Relaxed structures from a DFT study of O on C's site at the Si core of the basal 90° Shockley partial in SiC (P63mc)

They can include metastable forms and reference structures, such as a clean host or a free molecule. Learned potentials proposed many of the starting structures, and made any amorphous part.

The defect in the dipole's cell (C447OSi448, charge +2), relaxed in r2SCAN:
896
Lattice="19.5527 -20.1928 -1.5565 17.7566 20.1928 1.5522 0 0 12.3107" pbc="T T T"
Si 8.976 -2.386 -0.185
C 8.892 -5.502 -0.063
C 17.573 -17.965 -0.013
Si 19.368 -17.342 -0.008
C 19.451 -15.449 -0.01
Si 15.937 -14.795 -0.01
Si 21.241 -14.826 -0.011
C 15.967 -12.905 -0.011
C 21.282 -12.921 -0.013
Si 14.204 -12.274 -0.011
Si 19.511 -12.29 -0.012
Si 24.853 -12.317 -0.02
C 14.204 -10.402 -0.012
C 19.521 -10.395 -0.011
C 24.866 -10.401 -0.014
Si 12.429 -9.789 -0.013
Si 17.742 -9.766 -0.011
Si 23.085 -9.765 -0.012
Si 28.437 -9.773 -0.016
C 12.413 -7.916 -0.019
C 17.724 -7.871 -0.01
C 23.079 -7.844 -0.01
C 28.446 -7.841 -0.009
Si 8.884 -7.35 -0.035
Si 14.172 -7.282 -0.012
Si 19.49 -7.244 -0.01
Si 24.863 -7.224 -0.009
Si 30.241 -7.215 -0.017
C 14.133 -5.405 -0.009
C 19.443 -5.349 -0.008
C 24.842 -5.277 -0.003
C 30.265 -5.293 -0.02
Si 10.646 -4.886 -0.019
Si 5.41 -4.81 -0.021
Si 15.875 -4.748 -0.007
Si 21.201 -4.711 -0.009
Si 26.674 -4.697 0.028
Si 32.089 -4.693 -0.011
C 10.656 -3.055 -0.009
C 5.492 -2.924 -0.018
C 15.778 -2.856 0
C 21.095 -2.809 -0.012
C 32.161 -2.786 -0.016
Si 24.775 -2.558 0.015
Si 13.989 -2.253 0.003
Si 3.791 -2.237 0.011
Si 19.262 -2.196 -0.006
Si 30.381 -2.112 -0.024
C 13.789 -0.366 0.027
C 19.066 -0.309 -0.004
C 36.007 -0.303 -0.005
C 26.628 -2.751 0.088
C 4.054 -0.345 0.072
Si 5.933 0.243 0.123
Si 11.991 0.229 0.071
Si 27.152 0.524 0.357
Si 9.406 0.204 1.201
C 8.074 -3.026 1.362
Si 25.079 0.569 1.424
C 8.968 2.095 1.413
C 20.228 -17.98 1.534
C 22.117 -15.466 1.529
C 16.802 -15.433 1.528
Si 23.918 -14.855 1.522
Si 18.582 -14.809 1.528
C 13.323 -12.883 1.529
C 18.621 -12.912 1.527
C 23.952 -12.941 1.521
Si 16.855 -12.281 1.527
Si 22.177 -12.3 1.526
C 11.549 -10.41 1.527
C 16.86 -10.397 1.527
C 22.191 -10.395 1.527
C 27.541 -10.413 1.523
Si 9.773 -9.804 1.524
Si 15.084 -9.776 1.527
Si 20.408 -9.766 1.528
Si 25.763 -9.767 1.526
C 9.766 -7.941 1.511
C 15.065 -7.892 1.526
C 20.394 -7.86 1.529
C 25.766 -7.836 1.53
Si 11.531 -7.323 1.526
Si 16.825 -7.257 1.529
Si 22.168 -7.238 1.531
Si 27.56 -7.214 1.54
C 6.258 -5.454 1.516
C 11.512 -5.463 1.529
C 16.777 -5.37 1.531
C 22.123 -5.33 1.531
Si 8.031 -4.875 1.457
Si 13.243 -4.786 1.529
Si 18.528 -4.726 1.532
Si 29.401 -4.668 1.537
C 2.889 -2.869 1.542
C 13.171 -2.896 1.541
C 18.419 -2.83 1.533
C 23.801 -2.776 1.531
C 29.46 -2.766 1.539
Si 6.374 -2.357 1.526
Si 11.397 -2.31 1.526
Si 16.61 -2.215 1.541
Si 21.943 -2.171 1.517
Si 33.12 -2.175 1.529
C 21.734 -0.28 1.509
C 33.354 -0.282 1.503
Si 19.889 0.342 1.535
Si 35.161 0.337 1.526
Si 29.917 0.397 1.525
C 14.383 2.179 1.55
C 19.724 2.228 1.541
Si 5.181 2.795 1.544
Si 10.752 2.756 1.515
Si 16.15 2.826 1.546
Si 31.855 2.894 1.545
C 5.247 4.696 1.535
C 10.688 4.659 1.531
C 16.067 4.714 1.542
C 21.391 4.766 1.548
C 31.915 4.778 1.544
Si 7.056 5.303 1.508
Si 12.468 5.314 1.539
Si 17.833 5.362 1.543
Si 28.425 5.461 1.55
C 7.077 7.227 1.527
C 12.444 7.225 1.541
C 17.798 7.255 1.543
C 23.117 7.29 1.548
C 28.423 7.322 1.543
Si 10.655 7.849 1.538
Si 16.011 7.873 1.543
Si 21.339 7.898 1.545
Si 26.651 7.922 1.549
C 10.66 9.768 1.542
C 16.007 9.766 1.544
C 21.329 9.771 1.543
C 26.644 9.779 1.539
Si 14.23 10.401 1.544
Si 19.557 10.402 1.544
Si 24.868 10.389 1.541
C 14.253 12.309 1.547
C 19.573 12.29 1.545
C 24.867 12.254 1.535
Si 16.043 12.931 1.547
Si 21.348 12.903 1.542
C 16.097 14.825 1.55
C 21.39 14.783 1.543
Si 17.894 15.451 1.55
C 27.572 -5.29 1.557
Si 23.892 -4.721 1.556
Si 27.688 -2.108 1.63
C 11.158 -0.421 1.592
C 1.343 -0.316 1.552
C 16.398 -0.33 1.557
Si 3.152 0.302 1.568
Si 14.569 0.286 1.582
C 3.351 2.194 1.551
C 30.072 2.285 1.56
C 24.9 2.386 1.555
Si 21.452 2.897 1.552
Si 26.666 3.002 1.606
C 26.659 4.847 1.573
Si 23.141 5.42 1.556
C 18.004 17.348 1.556
Si 16.257 17.995 1.553
C 28.12 -0.243 1.73
C 6.747 -0.522 1.759
C 8.278 -0.526 2.472
Si 8.81 -2.357 2.906
Si 8.884 -7.337 3.046
C 8.881 -5.478 3.02
Si 10.62 -4.83 3.049
C 30.805 -0.251 3.014
C 24.402 -0.241 2.965
Si 7.941 2.717 2.972
C 7.954 4.64 3.026
C 17.569 -17.964 3.067
Si 19.364 -17.341 3.07
C 19.449 -15.448 3.067
Si 15.948 -14.781 3.068
Si 21.239 -14.824 3.066
C 15.975 -12.897 3.067
C 21.281 -12.92 3.065
Si 14.208 -12.276 3.069
Si 19.51 -12.289 3.066
Si 24.855 -12.319 3.058
C 14.207 -10.404 3.067
C 19.521 -10.395 3.067
C 24.868 -10.402 3.064
Si 12.432 -9.793 3.065
Si 17.741 -9.767 3.067
Si 23.085 -9.764 3.067
Si 28.437 -9.772 3.066
C 12.42 -7.926 3.06
C 17.723 -7.872 3.067
C 23.079 -7.847 3.068
C 28.447 -7.841 3.078
Si 14.174 -7.283 3.063
Si 19.49 -7.243 3.069
Si 24.862 -7.217 3.072
Si 30.241 -7.215 3.078
C 14.137 -5.406 3.064
C 19.441 -5.348 3.07
C 24.839 -5.296 3.075
C 30.268 -5.294 3.087
Si 5.411 -4.815 3.065
Si 15.876 -4.746 3.07
Si 21.201 -4.707 3.072
Si 32.095 -4.701 3.077
Si 26.632 -4.638 3.08
C 5.497 -2.938 3.073
C 10.578 -2.936 3.056
C 15.776 -2.852 3.077
C 21.1 -2.807 3.059
C 32.183 -2.804 3.081
C 26.581 -2.697 3.077
Si 3.786 -2.247 3.081
Si 13.981 -2.247 3.085
Si 19.268 -2.197 3.07
Si 24.71 -2.125 3.053
Si 30.421 -2.116 3.076
C 13.704 -0.365 3.139
C 3.972 -0.349 3.111
C 19.061 -0.312 3.067
C 35.997 -0.301 3.076
Si 5.766 0.24 3.147
Si 0.503 0.322 3.094
Si 17.247 0.316 3.083
Si 22.545 0.379 3.055
Si 32.558 0.361 3.052
C 6.068 2.131 3.067
C 11.663 2.12 3.086
C 17.071 2.207 3.081
C 22.348 2.257 3.08
C 32.703 2.254 3.077
C 27.519 2.377 3.149
Si 2.486 2.829 3.093
Si 13.451 2.783 3.089
Si 18.817 2.852 3.081
Si 24.06 2.946 3.112
Si 34.482 2.871 3.077
Si 29.275 3.002 3.095
C 13.377 4.681 3.08
C 18.739 4.735 3.081
C 24.027 4.807 3.101
C 29.295 4.85 3.084
Si 9.758 5.275 3.065
Si 15.154 5.337 3.082
Si 20.493 5.388 3.086
Si 31.069 5.438 3.083
Si 25.78 5.453 3.11
C 9.759 7.205 3.075
C 15.122 7.24 3.082
C 20.461 7.27 3.084
C 25.768 7.314 3.091
Si 7.979 7.855 3.07
Si 13.333 7.859 3.082
Si 18.68 7.885 3.082
Si 23.993 7.913 3.087
Si 29.31 7.922 3.083
C 13.333 9.766 3.083
C 18.672 9.769 3.082
C 23.983 9.774 3.08
Si 11.556 10.413 3.082
Si 16.898 10.402 3.083
Si 22.211 10.397 3.082
C 11.571 12.34 3.086
C 16.919 12.299 3.085
C 22.218 12.274 3.081
Si 13.371 12.948 3.085
Si 18.701 12.921 3.085
Si 23.992 12.873 3.074
C 18.754 14.81 3.087
C 13.414 14.85 3.086
Si 20.541 15.43 3.085
Si 15.226 15.467 3.088
C 15.327 17.366 3.089
Si 18.912 17.981 3.095
Si 11.821 0.22 3.187
Si 27.87 0.568 3.449
Si 8.34 0.213 4.293
C 8.06 -3.006 4.496
Si 29.968 0.54 4.476
C 8.796 2.081 4.503
C 20.226 -17.978 4.608
Si 22.035 -17.36 4.611
C 22.116 -15.464 4.604
C 16.8 -15.434 4.607
Si 23.918 -14.853 4.597
Si 18.582 -14.81 4.608
C 13.32 -12.89 4.607
C 18.621 -12.913 4.606
C 23.952 -12.94 4.597
Si 16.855 -12.281 4.607
Si 22.177 -12.299 4.603
C 11.55 -10.41 4.604
C 16.86 -10.397 4.607
C 22.191 -10.395 4.605
C 27.54 -10.415 4.6
Si 9.774 -9.805 4.599
Si 15.084 -9.774 4.605
Si 20.409 -9.763 4.606
Si 25.763 -9.764 4.604
C 9.767 -7.944 4.584
C 15.065 -7.89 4.604
C 20.396 -7.858 4.607
C 25.764 -7.834 4.609
Si 11.53 -7.321 4.59
Si 16.825 -7.256 4.606
Si 22.17 -7.227 4.608
Si 27.549 -7.191 4.614
C 6.259 -5.46 4.598
C 11.511 -5.457 4.582
C 16.777 -5.369 4.608
C 22.131 -5.322 4.607
C 27.539 -5.25 4.626
Si 8.023 -4.866 4.556
Si 13.25 -4.797 4.603
Si 18.528 -4.725 4.61
Si 23.906 -4.673 4.611
Si 29.346 -4.613 4.611
C 2.891 -2.864 4.622
C 13.186 -2.917 4.613
C 18.422 -2.83 4.61
C 23.82 -2.763 4.592
C 29.336 -2.634 4.607
Si 11.417 -2.364 4.626
Si 6.378 -2.298 4.609
Si 16.615 -2.215 4.615
Si 21.956 -2.169 4.601
Si 33.131 -2.175 4.611
C 1.357 -0.316 4.642
C 16.414 -0.33 4.621
C 21.697 -0.289 4.574
C 33.352 -0.282 4.607
Si 14.597 0.288 4.639
Si 19.89 0.336 4.602
Si 35.157 0.338 4.618
Si 25.119 0.394 4.594
C 3.365 2.189 4.635
C 14.399 2.181 4.622
C 19.718 2.224 4.616
C 24.952 2.285 4.63
C 30.133 2.388 4.622
Si 10.682 2.683 4.599
Si 5.201 2.78 4.628
Si 16.158 2.828 4.621
Si 21.453 2.878 4.621
Si 31.889 2.937 4.619
C 10.655 4.618 4.61
C 5.254 4.686 4.616
C 16.071 4.716 4.619
C 21.39 4.757 4.622
C 31.936 4.808 4.62
Si 7.063 5.29 4.588
Si 12.451 5.294 4.616
Si 17.836 5.363 4.621
Si 23.136 5.427 4.63
Si 28.425 5.451 4.633
C 7.08 7.219 4.604
C 12.436 7.214 4.618
C 17.799 7.255 4.621
C 23.113 7.295 4.625
C 28.424 7.316 4.624
Si 10.653 7.849 4.615
Si 16.012 7.873 4.62
Si 21.337 7.9 4.623
Si 26.651 7.92 4.628
C 10.66 9.769 4.619
C 16.008 9.767 4.621
C 21.327 9.772 4.621
C 26.643 9.776 4.617
Si 14.231 10.404 4.621
Si 19.556 10.402 4.622
Si 24.869 10.39 4.618
C 14.252 12.311 4.623
C 19.572 12.29 4.623
C 24.868 12.258 4.612
Si 16.043 12.931 4.624
Si 21.347 12.902 4.621
C 16.096 14.826 4.626
C 21.39 14.781 4.622
Si 17.894 15.453 4.627
C 18.003 17.351 4.633
Si 16.254 17.995 4.631
Si 27.393 -2.071 4.677
C 6.595 -0.402 4.688
Si 3.179 0.298 4.668
Si 26.665 2.979 4.678
C 26.659 4.834 4.65
C 11.028 -0.534 4.836
C 26.884 -0.239 4.796
C 9.486 -0.554 5.512
Si 8.976 -2.386 5.97
C 17.573 -17.965 6.143
Si 19.368 -17.342 6.147
C 19.451 -15.449 6.146
Si 15.937 -14.795 6.145
Si 21.241 -14.826 6.145
C 15.968 -12.905 6.145
C 21.282 -12.921 6.143
Si 14.205 -12.274 6.144
Si 19.511 -12.289 6.144
Si 24.852 -12.316 6.136
C 14.205 -10.401 6.143
C 19.521 -10.395 6.144
C 24.866 -10.401 6.141
Si 12.43 -9.789 6.142
Si 17.742 -9.766 6.145
Si 23.084 -9.761 6.143
Si 28.436 -9.769 6.14
C 12.414 -7.916 6.137
C 17.723 -7.871 6.145
C 23.078 -7.845 6.146
C 28.445 -7.836 6.146
Si 8.884 -7.35 6.12
Si 14.173 -7.282 6.143
Si 19.49 -7.242 6.146
Si 24.86 -7.207 6.147
Si 30.239 -7.212 6.139
C 8.892 -5.503 6.092
C 14.134 -5.404 6.146
C 19.442 -5.348 6.147
C 30.263 -5.292 6.135
Si 10.646 -4.886 6.136
Si 5.41 -4.81 6.135
Si 15.877 -4.747 6.149
Si 21.203 -4.706 6.146
Si 32.087 -4.692 6.144
C 10.656 -3.055 6.146
C 5.492 -2.924 6.137
C 21.096 -2.807 6.143
C 32.162 -2.785 6.14
Si 19.27 -2.194 6.149
Si 30.379 -2.111 6.128
C 24.228 -0.262 6.098
C 30.631 -0.219 6.082
Si 22.485 0.359 6.127
Si 32.495 0.373 6.127
C 11.69 2.121 6.142
Si 7.952 2.721 6.09
C 7.957 4.643 6.126
Si 9.758 5.279 6.144
Si 7.978 7.856 6.147
C 24.833 -5.287 6.151
Si 26.624 -4.627 6.185
C 15.782 -2.855 6.155
C 26.567 -2.688 6.246
Si 13.992 -2.253 6.158
Si 3.791 -2.237 6.166
Si 24.652 -2.117 6.165
C 13.791 -0.366 6.182
C 4.054 -0.345 6.227
C 19.062 -0.31 6.151
C 36.005 -0.303 6.151
Si 11.993 0.229 6.226
Si 0.497 0.323 6.168
Si 17.241 0.315 6.165
C 6.098 2.14 6.184
C 17.068 2.206 6.162
C 22.341 2.25 6.151
C 32.692 2.256 6.156
C 27.508 2.351 6.228
Si 13.464 2.795 6.153
Si 18.818 2.848 6.158
Si 24.058 2.942 6.154
Si 29.265 2.95 6.177
Si 34.479 2.869 6.159
C 13.382 4.688 6.155
C 18.739 4.733 6.159
C 24.025 4.805 6.159
C 29.289 4.819 6.169
Si 15.157 5.34 6.157
Si 20.495 5.382 6.161
Si 25.78 5.449 6.182
Si 31.062 5.427 6.16
C 9.759 7.208 6.152
C 15.124 7.241 6.158
C 20.462 7.267 6.161
C 25.768 7.311 6.168
Si 13.334 7.858 6.156
Si 18.681 7.884 6.16
Si 23.993 7.911 6.164
Si 29.31 7.923 6.16
C 13.335 9.764 6.158
C 18.672 9.768 6.16
C 23.984 9.773 6.158
Si 11.558 10.409 6.159
Si 16.898 10.402 6.161
Si 22.211 10.396 6.159
C 11.577 12.329 6.164
C 16.919 12.3 6.163
C 22.218 12.273 6.158
Si 13.373 12.946 6.165
Si 18.701 12.922 6.162
Si 23.992 12.87 6.153
C 13.42 14.847 6.169
C 18.754 14.811 6.165
Si 20.541 15.433 6.164
Si 15.229 15.466 6.167
C 15.334 17.365 6.17
Si 18.914 17.981 6.175
Si 5.933 0.243 6.279
Si 27.166 0.538 6.525
Si 9.407 0.204 7.356
C 8.074 -3.026 7.517
Si 8.031 -4.875 7.612
Si 25.074 0.544 7.551
C 8.968 2.095 7.568
C 20.228 -17.98 7.689
C 22.117 -15.466 7.685
C 16.801 -15.433 7.683
Si 23.918 -14.854 7.677
Si 18.582 -14.809 7.683
C 13.323 -12.884 7.684
C 18.621 -12.912 7.683
C 23.952 -12.941 7.677
Si 16.855 -12.282 7.683
Si 22.177 -12.299 7.681
C 11.549 -10.41 7.682
C 16.86 -10.397 7.683
C 22.191 -10.395 7.682
C 27.541 -10.413 7.677
Si 9.773 -9.804 7.679
Si 15.084 -9.776 7.683
Si 20.408 -9.764 7.683
Si 25.762 -9.764 7.679
C 9.766 -7.941 7.667
C 15.066 -7.892 7.681
C 20.394 -7.86 7.685
C 25.765 -7.836 7.683
Si 11.531 -7.323 7.681
Si 16.825 -7.256 7.684
Si 22.168 -7.23 7.683
Si 27.554 -7.2 7.688
C 6.258 -5.454 7.671
C 11.512 -5.463 7.684
C 16.778 -5.369 7.687
C 22.124 -5.327 7.686
C 27.561 -5.274 7.7
Si 13.244 -4.786 7.684
Si 18.529 -4.725 7.686
Si 23.894 -4.68 7.682
Si 29.392 -4.662 7.687
C 2.889 -2.869 7.697
C 13.172 -2.895 7.696
C 18.424 -2.829 7.691
C 23.785 -2.779 7.694
C 29.455 -2.763 7.689
Si 6.374 -2.357 7.681
Si 11.398 -2.311 7.681
Si 16.614 -2.215 7.697
Si 21.944 -2.171 7.687
Si 33.118 -2.174 7.683
C 11.159 -0.421 7.747
C 1.342 -0.316 7.707
C 16.401 -0.33 7.714
C 21.694 -0.289 7.684
C 33.35 -0.281 7.66
Si 3.152 0.303 7.723
Si 14.572 0.286 7.739
Si 19.891 0.336 7.692
Si 35.158 0.337 7.682
Si 29.921 0.397 7.681
C 3.351 2.194 7.707
C 14.383 2.178 7.705
C 19.723 2.225 7.696
C 30.074 2.287 7.715
C 24.903 2.388 7.708
Si 5.181 2.795 7.7
Si 10.752 2.756 7.67
Si 16.15 2.825 7.7
Si 21.459 2.877 7.69
Si 31.855 2.895 7.7
C 5.247 4.696 7.691
C 10.688 4.659 7.686
C 16.067 4.714 7.698
C 21.393 4.756 7.7
C 26.661 4.846 7.73
C 31.916 4.779 7.699
Si 7.055 5.303 7.664
Si 12.468 5.315 7.694
Si 17.833 5.361 7.697
Si 23.142 5.414 7.705
Si 28.424 5.461 7.704
C 7.077 7.227 7.682
C 12.444 7.226 7.696
C 17.798 7.254 7.698
C 23.118 7.287 7.703
C 28.424 7.322 7.699
Si 10.655 7.849 7.693
Si 16.011 7.872 7.698
Si 21.34 7.896 7.699
Si 26.651 7.921 7.704
C 10.659 9.769 7.697
C 16.007 9.766 7.699
C 21.329 9.77 7.698
C 26.644 9.778 7.694
Si 14.231 10.401 7.699
Si 19.558 10.401 7.699
Si 24.868 10.388 7.695
C 14.253 12.309 7.703
C 19.573 12.29 7.7
C 24.867 12.253 7.691
Si 16.043 12.931 7.702
Si 21.348 12.903 7.698
C 16.097 14.825 7.705
C 21.39 14.783 7.699
Si 17.894 15.452 7.705
C 18.004 17.348 7.711
Si 16.257 17.995 7.709
Si 27.671 -2.1 7.755
Si 26.658 2.996 7.757
C 6.747 -0.522 7.914
C 28.142 -0.244 7.897
C 8.279 -0.526 8.627
Si 8.81 -2.357 9.061
Si 7.941 2.717 9.127
C 17.569 -17.964 9.222
Si 19.364 -17.341 9.225
C 19.449 -15.448 9.223
Si 15.946 -14.783 9.223
Si 21.239 -14.824 9.222
C 15.973 -12.899 9.223
C 21.28 -12.92 9.22
Si 14.206 -12.277 9.224
Si 19.509 -12.289 9.222
Si 24.855 -12.319 9.213
C 14.206 -10.405 9.222
C 19.521 -10.395 9.222
C 24.867 -10.402 9.218
Si 12.432 -9.793 9.22
Si 17.741 -9.767 9.222
Si 23.085 -9.764 9.22
Si 28.437 -9.772 9.218
C 12.42 -7.926 9.215
C 17.723 -7.872 9.223
C 23.079 -7.847 9.222
C 28.447 -7.84 9.225
Si 8.884 -7.337 9.201
Si 14.174 -7.283 9.219
Si 19.49 -7.243 9.223
Si 24.861 -7.217 9.219
Si 30.241 -7.214 9.23
C 8.881 -5.478 9.175
C 14.137 -5.406 9.22
C 19.441 -5.348 9.226
C 24.838 -5.295 9.219
C 30.267 -5.293 9.238
Si 5.411 -4.815 9.22
Si 10.62 -4.83 9.204
Si 15.876 -4.746 9.225
Si 21.201 -4.707 9.222
Si 32.094 -4.7 9.229
Si 26.631 -4.639 9.223
C 5.497 -2.939 9.228
C 10.578 -2.936 9.211
C 15.776 -2.852 9.232
C 21.1 -2.807 9.235
C 32.179 -2.802 9.236
C 26.578 -2.699 9.23
Si 3.786 -2.247 9.236
Si 13.981 -2.247 9.24
Si 19.268 -2.197 9.232
Si 24.706 -2.124 9.189
Si 30.416 -2.114 9.223
C 19.062 -0.312 9.231
C 35.996 -0.301 9.232
C 24.393 -0.24 9.17
C 30.8 -0.247 9.178
Si 0.503 0.322 9.249
Si 17.248 0.316 9.242
Si 22.543 0.378 9.192
Si 32.556 0.362 9.211
C 6.068 2.131 9.223
C 11.663 2.12 9.241
C 17.071 2.207 9.237
C 22.347 2.256 9.236
C 32.702 2.254 9.234
Si 2.486 2.829 9.248
Si 13.451 2.783 9.245
Si 18.818 2.852 9.23
Si 24.058 2.946 9.247
Si 34.482 2.871 9.233
Si 29.273 2.998 9.249
C 7.954 4.64 9.181
C 13.377 4.681 9.236
C 18.739 4.735 9.236
C 29.293 4.846 9.239
Si 9.758 5.276 9.22
Si 15.154 5.337 9.237
Si 20.493 5.388 9.234
Si 31.067 5.436 9.238
C 9.758 7.206 9.23
C 15.122 7.24 9.237
C 20.462 7.27 9.237
C 25.768 7.313 9.247
Si 7.978 7.856 9.224
Si 13.333 7.859 9.237
Si 18.68 7.885 9.237
Si 23.993 7.912 9.241
Si 29.31 7.921 9.238
C 13.333 9.766 9.238
C 18.672 9.769 9.237
C 23.983 9.774 9.235
Si 11.556 10.414 9.236
Si 16.898 10.402 9.238
Si 22.211 10.397 9.236
C 11.571 12.341 9.24
C 16.92 12.299 9.24
C 22.218 12.274 9.236
Si 13.371 12.949 9.24
Si 18.701 12.921 9.24
Si 23.992 12.873 9.229
C 18.754 14.81 9.243
C 13.413 14.851 9.241
Si 20.541 15.43 9.24
Si 15.226 15.467 9.243
C 15.326 17.366 9.245
C 13.704 -0.366 9.295
C 3.972 -0.349 9.266
Si 5.766 0.24 9.302
Si 11.821 0.22 9.343
C 27.514 2.367 9.309
C 24.027 4.806 9.258
Si 25.781 5.452 9.261
Si 18.912 17.981 9.251
Si 27.849 0.554 9.6
Si 8.34 0.213 10.449
Si 29.958 0.531 10.642
C 9.767 -7.944 10.739
Si 11.53 -7.321 10.745
C 11.51 -5.457 10.737
Si 8.023 -4.866 10.711
Si 23.904 -4.711 10.74
C 8.06 -3.006 10.651
C 21.736 -0.282 10.749
Si 25.13 0.437 10.704
C 8.796 2.081 10.658
Si 7.063 5.29 10.743
C 20.227 -17.978 10.763
Si 22.036 -17.36 10.766
C 22.116 -15.464 10.759
C 16.799 -15.435 10.762
Si 23.918 -14.853 10.752
Si 18.581 -14.81 10.763
C 13.319 -12.892 10.763
C 18.621 -12.913 10.761
C 23.952 -12.94 10.752
Si 16.855 -12.282 10.762
Si 22.177 -12.3 10.758
C 11.549 -10.41 10.759
C 16.86 -10.397 10.762
C 22.192 -10.395 10.76
C 27.54 -10.414 10.754
Si 9.774 -9.805 10.754
Si 15.084 -9.774 10.76
Si 20.409 -9.764 10.761
Si 25.762 -9.767 10.757
C 15.065 -7.89 10.76
C 20.396 -7.858 10.762
C 25.764 -7.834 10.761
Si 16.825 -7.256 10.762
Si 22.171 -7.234 10.76
Si 27.555 -7.206 10.762
C 6.259 -5.46 10.753
C 16.776 -5.369 10.764
C 22.131 -5.323 10.763
C 27.549 -5.267 10.769
Si 13.25 -4.797 10.758
Si 18.527 -4.726 10.764
Si 29.354 -4.62 10.762
C 2.891 -2.864 10.777
C 13.186 -2.917 10.768
C 18.418 -2.831 10.768
C 23.838 -2.753 10.763
C 29.334 -2.634 10.763
Si 11.417 -2.364 10.781
Si 6.378 -2.298 10.764
Si 16.611 -2.216 10.772
Si 21.953 -2.169 10.772
Si 33.13 -2.175 10.765
Si 27.404 -2.094 10.81
C 6.595 -0.402 10.844
C 1.357 -0.316 10.797
C 16.412 -0.33 10.779
C 33.353 -0.282 10.764
Si 3.179 0.298 10.823
Si 14.595 0.289 10.795
Si 19.886 0.342 10.759
Si 35.158 0.338 10.774
C 3.365 2.189 10.79
C 14.399 2.181 10.778
C 19.719 2.228 10.772
C 24.946 2.288 10.793
C 30.126 2.379 10.778
Si 10.682 2.683 10.754
Si 5.201 2.78 10.783
Si 16.158 2.829 10.775
Si 21.445 2.897 10.76
Si 31.885 2.934 10.774
Si 26.669 2.983 10.832
C 10.655 4.618 10.765
C 5.254 4.686 10.771
C 16.072 4.716 10.775
C 21.389 4.767 10.774
C 26.657 4.834 10.806
C 31.933 4.804 10.775
Si 12.451 5.294 10.771
Si 17.835 5.364 10.774
Si 23.135 5.432 10.781
Si 28.425 5.45 10.787
C 7.08 7.219 10.759
C 12.436 7.214 10.773
C 17.799 7.255 10.776
C 23.114 7.297 10.78
C 28.423 7.315 10.779
Si 10.653 7.849 10.77
Si 16.012 7.873 10.775
Si 21.337 7.9 10.777
Si 26.651 7.921 10.782
C 10.66 9.769 10.774
C 16.008 9.767 10.776
C 21.327 9.772 10.776
C 26.644 9.777 10.772
Si 14.231 10.404 10.776
Si 19.556 10.402 10.777
Si 24.869 10.39 10.773
C 14.252 12.312 10.778
C 19.572 12.29 10.778
C 24.868 12.258 10.767
Si 16.043 12.932 10.779
Si 21.347 12.902 10.776
C 16.096 14.826 10.781
C 21.39 14.781 10.777
Si 17.894 15.453 10.782
C 18.003 17.351 10.788
Si 16.254 17.995 10.786
C 11.028 -0.534 10.991
C 26.831 -0.266 10.973
C 9.485 -0.554 11.668
C 30.631 -0.222 12.241
O 24.139 0.003 12.244
Si 7.952 2.721 12.246
Si 0.498 0.323 12.323
Si 17.237 0.317 12.321
Si 22.415 0.449 12.279
Si 32.497 0.372 12.283
C 6.098 2.14 12.339
C 11.69 2.121 12.297
C 17.068 2.207 12.317
C 22.331 2.29 12.308
C 32.69 2.255 12.312
Si 13.463 2.795 12.308
Si 18.817 2.852 12.314
Si 29.263 2.944 12.333
Si 34.478 2.868 12.314
Si 24.058 2.965 12.312
C 7.957 4.644 12.281
C 13.382 4.688 12.311
C 18.739 4.735 12.315
C 24.025 4.814 12.316
C 29.284 4.813 12.325
Si 9.759 5.279 12.3
Si 15.157 5.341 12.312
Si 20.493 5.388 12.316
Si 31.06 5.424 12.316
Si 25.782 5.455 12.337
C 9.759 7.208 12.307
C 15.124 7.241 12.313
C 20.462 7.27 12.316
C 25.768 7.314 12.323
Si 7.978 7.855 12.301
Si 13.334 7.858 12.311
Si 18.68 7.886 12.316
Si 23.993 7.913 12.319
Si 29.309 7.922 12.316
C 13.335 9.764 12.313
C 18.672 9.769 12.316
C 23.984 9.775 12.313
Si 11.558 10.409 12.314
Si 16.898 10.402 12.316
Si 22.211 10.397 12.314
C 11.577 12.329 12.318
C 16.919 12.3 12.318
C 22.218 12.273 12.314
Si 13.373 12.946 12.319
Si 18.701 12.922 12.317
Si 23.992 12.87 12.308
C 13.419 14.847 12.323
C 18.754 14.811 12.32
Si 20.541 15.433 12.319
Si 15.229 15.466 12.322
C 15.333 17.365 12.325
Si 18.914 17.981 12.331
C 27.497 2.337 12.383
